Relaxed point defects in PdSi (Pnma)

Each is one defect in a periodic cell, named by the atoms that it adds and removes. Nearby atoms may have rearranged, and its site needn't be the most stable one. Unless it was free, the lattice is the bulk crystal's, which may come from another functional.

Cr in place of one Pd atom (CrPd31Si32), relaxed in LDA:
64
Lattice="5.5096 -6.8708 6.0207 -5.5096 -6.8708 6.0207 -5.5096 -6.8708 -6.0207" pbc="T T T"
Si -4.618 -6.012 -2.671
Si -4.519 -9.448 -2.548
Pd -8.284 -11.18 -1.857
Pd -2.782 -11.218 -1.86
Pd -2.801 -7.691 -1.851
Pd -2.801 -4.333 -1.851
Pd -5.532 -11.162 -1.143
Pd -5.535 -7.734 -1.136
Si -7.268 -12.883 -0.45
Si -7.298 -9.465 -0.451
Si -1.798 -9.451 -0.471
Si -1.798 -2.573 -0.471
Si -1.67 -12.883 -0.4
Si -1.759 -6.012 -0.444
Si -3.733 -11.161 0.453
Si -3.744 -7.728 0.466
Pd -5.477 -12.883 1.144
Cr 0.052 -12.883 1.148
Pd -5.485 -9.458 1.14
Pd 0.014 -9.51 1.149
Pd 0.029 -6.012 1.147
Pd 0.014 -2.514 1.149
Pd -8.207 -12.883 1.877
Pd -2.741 -12.883 1.851
Pd -2.727 -9.442 1.865
Pd -2.727 -6.012 1.869
Si -0.942 -14.5 2.53
Si -0.942 -11.265 2.53
Si -0.974 -7.756 2.546
Si -0.974 -4.268 2.546
Si -6.492 -14.595 2.569
Si -6.492 -11.17 2.569
Si -4.515 -16.293 3.45
Si -4.515 -9.472 3.45
Si -4.519 -12.883 3.482
Si 0.991 -9.446 3.472
Si -4.537 -6.012 3.487
Si 0.962 -6.012 3.456
Pd -2.749 -14.599 4.155
Pd -2.749 -11.166 4.155
Pd -2.774 -7.714 4.163
Pd 2.728 -7.677 4.161
Pd -5.536 -17.991 4.835
Pd -5.536 -7.775 4.835
Pd -5.53 -14.618 4.885
Pd -0.026 -11.16 4.885
Pd -5.53 -11.147 4.885
Pd -0.022 -7.733 4.878
Si -1.762 -12.883 5.564
Si -1.788 -9.429 5.57
Si -3.801 -18.11 6.506
Si -3.746 -14.62 6.486
Si 1.765 -11.166 6.487
Si -3.746 -11.146 6.486
Si -3.801 -7.655 6.506
Si 1.776 -7.733 6.473
Pd 0.027 -12.883 7.171
Pd 0.024 -9.436 7.161
Pd -2.733 -16.335 7.886
Pd -2.732 -12.883 7.875
Pd 2.783 -9.453 7.886
Pd -2.733 -9.43 7.886
Si -0.987 -14.609 8.569
Si -0.987 -11.156 8.569

One Pd vacancy (Pd31Si32), relaxed in LDA:
63
Lattice="5.5096 -6.8708 6.0207 -5.5096 -6.8708 6.0207 -5.5096 -6.8708 -6.0207" pbc="T T T"
Si -4.65 -6.012 -2.761
Si -4.529 -9.463 -2.531
Pd -8.294 -11.157 -1.861
Pd -2.768 -11.221 -1.853
Pd -2.804 -7.722 -1.872
Pd -2.804 -4.302 -1.872
Pd -5.543 -11.189 -1.133
Pd -5.535 -7.726 -1.122
Si -7.301 -12.883 -0.45
Si -1.782 -9.467 -0.467
Si -7.282 -9.435 -0.464
Si -1.787 -6.012 -0.458
Si -1.782 -2.557 -0.467
Si -1.629 -12.883 -0.35
Si -3.733 -11.168 0.449
Si -3.731 -7.727 0.455
Pd -5.484 -9.467 1.145
Pd 0.021 -6.012 1.145
Pd -5.494 -12.883 1.172
Pd 0.013 -9.519 1.155
Pd 0.013 -2.504 1.155
Pd -8.265 -12.883 1.836
Pd -2.723 -12.883 1.839
Pd -2.728 -9.45 1.862
Pd -2.714 -6.012 1.873
Si -0.926 -14.445 2.5
Si -0.926 -11.321 2.5
Si -6.504 -14.607 2.567
Si -6.504 -11.158 2.567
Si -0.977 -7.759 2.551
Si -0.977 -4.265 2.551
Si -4.526 -16.305 3.464
Si -4.537 -12.883 3.482
Si -4.526 -9.46 3.464
Si 0.981 -9.432 3.49
Si -4.515 -6.012 3.475
Si 0.972 -6.012 3.454
Pd -2.756 -14.582 4.14
Pd -2.756 -11.183 4.14
Pd -2.784 -7.737 4.16
Pd 2.741 -7.673 4.168
Pd -5.527 -18.055 4.882
Pd -5.545 -14.61 4.889
Pd -5.545 -11.155 4.889
Pd -0.026 -11.169 4.899
Pd -5.527 -7.71 4.882
Pd -0.033 -7.705 4.888
Si -1.757 -12.883 5.572
Si -1.772 -9.459 5.557
Si -3.765 -18.042 6.51
Si -3.748 -14.606 6.473
Si -3.748 -11.16 6.473
Si 1.778 -11.167 6.476
Si -3.765 -7.723 6.51
Si 1.776 -7.727 6.47
Pd 0.037 -12.883 7.181
Pd 0.026 -9.428 7.166
Pd -2.736 -16.29 7.895
Pd -2.729 -12.883 7.874
Pd -2.736 -9.476 7.895
Pd 2.781 -9.445 7.883
Si -0.97 -14.604 8.579
Si -0.97 -11.161 8.579

One Si vacancy (Pd32Si31), relaxed in LDA:
63
Lattice="5.5096 -6.8708 6.0207 -5.5096 -6.8708 6.0207 -5.5096 -6.8708 -6.0207" pbc="T T T"
Si -4.539 -9.375 -2.547
Pd -8.291 -11.162 -1.853
Pd -2.785 -11.141 -1.879
Pd -2.784 -7.76 -1.841
Pd -2.784 -4.264 -1.841
Pd -5.534 -11.152 -1.153
Pd -5.58 -7.737 -1.115
Si -1.771 -12.883 -0.49
Si -7.267 -9.444 -0.454
Si -1.774 -9.434 -0.458
Si -1.818 -6.012 -0.498
Si -1.774 -2.59 -0.458
Si -7.292 -12.883 -0.431
Si -3.72 -11.162 0.444
Si -3.753 -7.728 0.431
Pd -5.458 -12.883 1.121
Pd -0.013 -12.883 1.104
Pd 0.017 -9.429 1.141
Pd 0.003 -6.012 1.141
Pd 0.017 -2.595 1.141
Pd -5.48 -9.492 1.172
Pd -2.713 -12.883 1.849
Pd -8.258 -12.883 1.856
Pd -2.715 -9.456 1.863
Pd -2.732 -6.012 1.868
Si -6.521 -14.551 2.568
Si -0.887 -14.543 2.593
Si -6.521 -11.214 2.568
Si -0.887 -11.222 2.593
Si -0.983 -7.729 2.562
Si -0.983 -4.295 2.562
Si -4.51 -12.883 3.446
Si -4.517 -16.29 3.464
Si -4.517 -9.476 3.464
Si 0.971 -9.52 3.474
Si -4.527 -6.012 3.476
Si 0.977 -6.012 3.461
Pd -2.765 -14.592 4.149
Pd -2.765 -11.173 4.149
Pd 2.724 -7.753 4.142
Pd -2.782 -7.733 4.167
Pd -5.536 -18.008 4.855
Pd -5.521 -14.578 4.876
Pd -5.521 -11.187 4.876
Pd -0.07 -11.158 4.905
Pd -5.536 -7.757 4.855
Pd -0.024 -7.743 4.868
Si -1.741 -12.883 5.559
Si -1.757 -9.451 5.567
Si -3.776 -18.072 6.51
Si -3.729 -14.599 6.48
Si -3.729 -11.166 6.48
Si 1.757 -11.167 6.452
Si -3.776 -7.693 6.51
Si 1.79 -7.733 6.464
Pd 0.035 -12.883 7.177
Pd 0.03 -9.403 7.193
Pd -2.742 -16.347 7.874
Pd -2.727 -12.883 7.886
Pd -2.742 -9.419 7.874
Pd 2.795 -9.439 7.884
Si -0.982 -14.621 8.563
Si -0.982 -11.144 8.563
